Relaxed point defects in LaMgGeSi (I41/amd)

Each is one defect in a periodic cell, named by the atoms that it adds and removes. Nearby atoms may have rearranged, and its site needn't be the most stable one. Unless it was free, the lattice is the bulk crystal's, which may come from another functional.

One interstitial N atom (Ge16La16Mg16NSi16), relaxed in r2SCAN with the lattice free:
65
Lattice="-8.7202 0.0007 0 -8.7195 -8.7195 0 -19.6192 -15.2587 18.6191" pbc="T T T"
Si -13.09 -5.456 0.516
Si -8.723 -5.454 0.517
Si -8.708 -1.095 0.495
Si -4.384 -1.094 0.491
La -15.263 -7.639 1.795
La -10.903 -7.636 1.799
La -10.903 -3.276 1.799
La -6.544 -3.275 1.792
Ge -17.443 -9.813 2.883
Ge -13.084 -9.814 2.88
Ge -13.079 -5.454 2.896
Ge -8.73 -5.454 2.896
Mg -17.438 -11.994 4.664
Mg -13.085 -11.994 4.661
Mg -19.622 -9.81 4.667
Mg -15.263 -9.812 4.662
Mg -17.44 -7.635 4.669
Mg -13.085 -7.636 4.663
Mg -15.264 -5.457 4.668
Mg -10.902 -5.458 4.67
Ge -17.441 -9.815 6.447
Ge -13.082 -9.822 6.434
Ge -13.082 -5.451 6.435
Ge -8.722 -5.457 6.451
La -19.623 -11.994 7.531
La -15.264 -11.995 7.531
La -15.267 -7.635 7.536
La -10.902 -7.636 7.539
Si -21.803 -14.182 8.815
Si -17.441 -14.196 8.839
Si -17.443 -9.799 8.836
Si -13.082 -9.815 8.814
Si -23.977 -14.166 9.824
Si -19.627 -14.169 9.825
Si -19.628 -9.814 9.824
Si -15.258 -9.816 9.823
La -21.801 -16.354 11.121
La -21.803 -11.994 11.121
La -17.442 -11.994 11.118
La -26.161 -16.355 11.29
Ge -28.376 -18.562 12.195
Ge -23.95 -18.563 12.195
Ge -23.949 -14.143 12.195
Ge -19.655 -14.142 12.195
Mg -21.802 -18.506 13.977
Mg -26.162 -18.432 13.971
Mg -28.24 -16.354 13.979
N -26.163 -16.355 13.975
Mg -24.084 -16.354 13.977
Mg -26.163 -14.276 13.972
Mg -21.802 -14.205 13.979
Mg -19.595 -11.995 13.973
Mg -15.294 -11.995 13.971
Ge -28.371 -18.567 15.754
Ge -23.95 -18.567 15.754
Ge -23.951 -14.141 15.755
Ge -19.651 -14.143 15.755
La -26.163 -16.353 16.66
La -30.522 -20.714 16.829
La -26.162 -20.712 16.829
La -21.802 -16.354 16.832
Si -32.694 -22.888 18.126
Si -28.343 -22.89 18.127
Si -28.342 -18.539 18.126
Si -23.977 -18.539 18.125

One interstitial O atom (Ge16La16Mg16OSi16), relaxed in r2SCAN with the lattice free:
65
Lattice="-8.7028 0.0015 0.0003 -8.7014 -8.7014 0 -19.5795 -15.226 18.6349" pbc="T T T"
Si -13.095 -5.408 0.492
Si -8.715 -5.41 0.495
Si -8.726 -1.058 0.496
Si -4.384 -1.06 0.496
La -15.257 -7.585 1.782
La -10.904 -7.586 1.781
La -10.906 -3.235 1.781
La -6.553 -3.238 1.786
Ge -17.436 -9.759 2.88
Ge -13.077 -9.76 2.88
Ge -13.08 -5.408 2.879
Ge -8.731 -5.409 2.88
Mg -17.432 -11.935 4.658
Mg -13.078 -11.936 4.658
Mg -15.256 -9.758 4.654
Mg -10.904 -9.76 4.655
Mg -13.08 -7.584 4.657
Mg -8.728 -7.585 4.656
Mg -10.905 -5.408 4.656
Mg -6.553 -5.41 4.654
Ge -17.431 -9.758 6.433
Ge -13.08 -9.757 6.431
Ge -13.08 -5.414 6.433
Ge -8.728 -5.411 6.432
La -19.608 -11.936 7.531
La -15.259 -11.935 7.526
La -15.258 -7.585 7.531
La -10.905 -7.584 7.531
Si -21.782 -14.106 8.816
Si -17.431 -14.097 8.817
Si -17.43 -9.773 8.82
Si -13.081 -9.766 8.815
Si -23.958 -14.11 9.819
Si -19.607 -14.11 9.82
Si -19.607 -9.757 9.82
Si -15.255 -9.755 9.821
La -26.132 -16.284 11.109
La -21.782 -16.286 11.13
La -21.779 -11.933 11.115
La -17.43 -11.934 11.145
Ge -23.943 -18.45 12.2
Ge -28.322 -18.446 12.199
Ge -23.946 -14.118 12.198
Ge -19.62 -14.12 12.199
Mg -26.133 -18.556 13.973
Mg -21.781 -18.498 13.976
Mg -23.994 -16.285 13.971
Mg -19.572 -16.285 13.971
Mg -21.782 -14.075 13.976
Mg -17.431 -14.016 13.97
Mg -19.513 -11.934 13.976
O -17.432 -11.936 13.973
Mg -15.351 -11.935 13.974
Ge -28.317 -18.448 15.749
Ge -23.947 -18.447 15.747
Ge -23.944 -14.123 15.748
Ge -19.616 -14.124 15.748
La -30.483 -20.634 16.839
La -26.132 -20.635 16.802
La -26.133 -16.281 16.832
La -21.782 -16.286 16.817
Si -32.658 -22.811 18.127
Si -28.308 -22.812 18.127
Si -28.31 -18.46 18.128
Si -23.953 -18.459 18.126

One interstitial H atom (Ge16HLa16Mg16Si16), relaxed in r2SCAN with the lattice free:
65
Lattice="-8.7066 0.0035 0.0019 -8.7031 -8.7031 0 -19.5877 -15.2245 18.6223" pbc="T T T"
Si -13.054 -5.461 0.522
Si -8.704 -5.463 0.522
Si -8.705 -1.104 0.522
Si -4.351 -1.107 0.522
La -15.235 -7.636 1.797
La -10.882 -7.635 1.812
La -10.884 -3.286 1.803
La -6.529 -3.285 1.811
Ge -17.415 -9.807 2.908
Ge -13.053 -9.811 2.908
Ge -13.056 -5.461 2.908
Ge -8.711 -5.464 2.908
Mg -21.779 -11.985 4.673
Mg -17.393 -11.987 4.673
Mg -19.588 -9.878 4.674
Mg -15.235 -9.827 4.671
Mg -17.342 -7.634 4.669
Mg -13.127 -7.636 4.67
H -10.883 -7.638 4.671
Mg -15.237 -5.441 4.671
Mg -10.883 -5.39 4.675
Ge -17.413 -9.807 6.436
Ge -13.056 -9.808 6.434
Ge -13.056 -5.463 6.436
Ge -8.709 -5.465 6.434
La -19.588 -11.986 7.547
La -15.233 -11.987 7.531
La -15.238 -7.634 7.541
La -10.881 -7.636 7.531
Si -21.759 -14.159 8.822
Si -17.412 -14.162 8.82
Si -17.413 -9.805 8.822
Si -13.056 -9.808 8.82
Si -23.938 -14.163 9.821
Si -19.585 -14.174 9.825
Si -19.587 -9.796 9.825
Si -15.233 -9.805 9.821
La -26.114 -16.332 11.109
La -21.758 -16.334 11.109
La -21.762 -11.98 11.104
La -17.408 -11.982 11.103
Ge -28.289 -18.509 12.209
Ge -23.936 -18.511 12.205
Ge -23.937 -14.154 12.205
Ge -19.585 -14.157 12.208
Mg -30.466 -18.509 13.987
Mg -26.112 -18.509 13.986
Mg -28.289 -16.331 13.982
Mg -23.94 -16.332 13.979
Mg -26.114 -14.156 13.985
Mg -21.762 -14.155 13.984
Mg -23.94 -11.979 13.98
Mg -19.586 -11.98 13.981
Ge -28.287 -18.507 15.761
Ge -23.938 -18.509 15.759
Ge -23.94 -14.155 15.757
Ge -19.584 -14.158 15.756
La -30.465 -20.683 16.857
La -26.112 -20.684 16.862
La -26.114 -16.331 16.863
La -21.761 -16.331 16.855
Si -32.632 -22.86 18.142
Si -28.305 -22.861 18.139
Si -28.297 -18.508 18.146
Si -23.935 -18.509 18.144

One interstitial S atom (Ge16La16Mg16SSi16), relaxed in r2SCAN with the lattice free:
65
Lattice="-8.7458 0.0021 0.0011 -8.7437 -8.7437 0 -19.6765 -15.2981 18.7017" pbc="T T T"
Si -13.112 -5.465 0.535
Si -8.734 -5.465 0.535
Si -8.734 -1.093 0.518
Si -4.367 -1.093 0.514
La -15.294 -7.653 1.813
La -10.921 -7.653 1.819
La -10.922 -3.278 1.819
La -6.551 -3.282 1.807
Ge -17.479 -9.836 2.904
Ge -13.108 -9.837 2.902
Ge -13.105 -5.465 2.915
Ge -8.741 -5.465 2.915
Mg -21.854 -12.021 4.679
Mg -17.477 -12.023 4.683
Mg -19.666 -9.833 4.682
Mg -15.294 -9.836 4.677
Mg -17.479 -7.65 4.688
Mg -13.108 -7.652 4.683
Mg -15.296 -5.464 4.682
Mg -10.921 -5.467 4.686
Ge -13.107 -9.843 6.448
Ge -13.109 -5.461 6.449
Ge -17.48 -9.835 6.461
Ge -8.735 -5.466 6.462
La -19.665 -12.022 7.545
La -15.295 -12.023 7.544
La -15.296 -7.651 7.551
La -10.924 -7.653 7.557
Si -21.853 -14.212 8.83
Si -17.478 -14.212 8.849
Si -17.48 -9.834 8.847
Si -13.107 -9.836 8.828
Si -24.027 -14.191 9.844
Si -19.676 -14.198 9.844
Si -19.677 -9.845 9.843
Si -15.284 -9.848 9.842
La -21.848 -16.393 11.129
La -21.853 -12.021 11.127
La -17.479 -12.021 11.13
La -26.223 -16.393 11.153
Ge -28.438 -18.602 12.224
Ge -24.012 -18.602 12.222
Ge -24.011 -14.183 12.225
Ge -19.693 -14.18 12.224
Mg -26.223 -18.81 14.029
Mg -30.597 -18.646 14.034
S -26.227 -16.394 14.033
Mg -23.81 -16.393 14.034
Mg -19.897 -16.392 14.036
Mg -21.853 -14.14 14.036
Mg -17.48 -13.979 14.031
Mg -23.973 -12.02 14.031
Mg -19.735 -12.02 14.032
Ge -28.435 -18.605 15.842
Ge -24.011 -18.606 15.842
Ge -24.016 -14.178 15.842
Ge -19.689 -14.181 15.843
La -30.598 -20.764 16.939
La -26.224 -20.761 16.937
La -26.226 -16.39 16.913
La -21.851 -16.392 16.936
Si -32.767 -22.937 18.222
Si -28.423 -22.94 18.223
Si -28.422 -18.587 18.223
Si -24.029 -18.589 18.222

One interstitial He atom (Ge16HeLa16Mg16Si16), relaxed in r2SCAN with the lattice free:
65
Lattice="-8.7276 0.0033 0.0022 -8.7242 -8.7203 -0.0001 -19.6359 -15.2537 18.6425" pbc="T T T"
Si -13.072 -5.438 0.514
Si -8.701 -5.44 0.512
Si -8.702 -1.08 0.513
Si -4.346 -1.082 0.513
La -10.892 -3.26 1.714
La -6.528 -3.262 1.747
La -15.253 -7.619 1.78
La -10.89 -7.62 1.754
Ge -17.463 -9.823 2.914
Ge -13.046 -9.826 2.913
Ge -13.047 -5.413 2.914
Ge -8.734 -5.416 2.912
Mg -17.089 -11.98 4.653
Mg -13.419 -11.98 4.652
Mg -15.256 -9.699 4.67
Mg -10.891 -9.456 4.655
Mg -17.337 -7.618 4.667
Mg -13.173 -7.619 4.665
Mg -10.892 -5.782 4.655
Mg -15.256 -5.536 4.672
He -19.619 -11.978 5.027
Ge -17.461 -9.824 6.424
Ge -13.051 -9.823 6.424
Ge -13.051 -5.412 6.424
Ge -8.736 -5.414 6.423
La -19.619 -11.979 7.623
La -15.253 -11.98 7.57
La -15.255 -7.617 7.554
La -10.894 -7.619 7.577
Si -21.797 -14.159 8.823
Si -17.436 -14.159 8.822
Si -17.437 -9.791 8.824
Si -13.073 -9.792 8.822
Si -23.98 -14.155 9.825
Si -19.615 -14.151 9.837
Si -19.619 -9.807 9.837
Si -15.254 -9.8 9.825
La -26.157 -16.332 11.111
La -21.797 -16.334 11.109
La -21.796 -11.974 11.114
La -17.435 -11.975 11.115
Ge -28.341 -18.51 12.219
Ge -23.976 -18.514 12.209
Ge -23.979 -14.155 12.211
Ge -19.614 -14.159 12.22
Mg -30.523 -18.511 13.993
Mg -26.158 -18.514 13.991
Mg -28.341 -16.331 13.988
Mg -23.979 -16.333 13.984
Mg -26.16 -14.154 13.997
Mg -21.797 -14.157 13.997
Mg -23.982 -11.972 13.984
Mg -19.614 -11.974 13.986
Ge -28.338 -18.514 15.759
Ge -23.981 -18.514 15.756
Ge -23.98 -14.153 15.767
Ge -19.615 -14.154 15.766
La -30.523 -20.688 16.867
La -26.158 -20.694 16.867
La -26.159 -16.333 16.869
La -21.797 -16.339 16.866
Si -28.356 -18.514 18.141
Si -23.972 -18.515 18.138
Si -32.706 -22.873 18.153
Si -28.345 -22.875 18.151

One interstitial B atom (BGe16La16Mg16Si16), relaxed in r2SCAN with the lattice free:
65
Lattice="-0.0036 8.6649 0.0023 -8.7859 -8.6614 0.0805 -19.9486 -15.1509 19.0185" pbc="T T T"
Si -4.386 -1.094 0.548
Si -8.772 -5.425 0.594
Si -8.783 -1.093 0.577
Si -4.381 3.238 0.557
La -6.569 -3.265 1.842
La -6.573 1.074 1.838
La -2.18 1.071 1.799
La -2.181 5.4 1.807
Ge -4.362 -1.095 2.937
Ge -4.363 3.235 2.946
Ge -8.771 -5.429 2.98
Ge -8.754 -1.091 2.957
Mg -8.746 -3.282 4.726
Mg -10.945 -1.088 4.749
Mg -6.533 -1.094 4.681
Mg -8.745 1.093 4.727
Mg -6.548 3.237 4.73
Mg -13.137 -7.581 4.812
Mg -10.951 -5.428 4.824
Mg -13.134 -3.269 4.813
Ge -8.664 -1.096 6.325
Ge -13.139 -9.757 6.595
Ge -13.145 -5.425 6.641
Ge -8.786 -5.427 6.578
La -15.32 -11.982 7.692
La -15.322 -7.528 7.691
La -10.929 -7.692 7.754
La -10.931 -3.158 7.755
Si -17.185 -9.755 8.703
Si -13.358 -9.752 8.984
Si -13.246 -5.42 9.044
Si -17.65 -14.082 9.063
B -18.759 -9.751 9.593
Si -11.078 -5.424 10.04
Si -15.37 -9.754 10.119
Si -15.485 -5.421 10.061
Si -11.546 -1.085 10.403
La -17.799 -11.814 11.349
La -17.8 -7.683 11.35
La -13.408 -7.524 11.411
La -13.409 -3.312 11.414
Ge -19.942 -14.079 12.525
Ge -15.589 -9.748 12.508
Ge -15.586 -5.416 12.464
Ge -20.067 -9.745 12.781
Mg -17.777 -14.078 14.279
Mg -15.591 -11.925 14.291
Mg -15.597 -7.572 14.293
Mg -22.195 -18.412 14.422
Mg -19.981 -16.224 14.378
Mg -22.183 -14.078 14.376
Mg -19.986 -11.934 14.378
Mg -17.786 -9.753 14.357
Ge -19.957 -14.077 16.123
Ge -19.978 -9.749 16.148
Ge -24.366 -18.411 16.166
Ge -24.368 -14.076 16.16
La -26.548 -20.577 17.304
La -26.55 -16.241 17.299
La -22.158 -16.241 17.261
La -22.158 -11.915 17.268
Si -24.35 -14.078 18.548
Si -19.956 -14.081 18.509
Si -19.949 -9.748 18.528
Si -24.342 -18.412 18.555
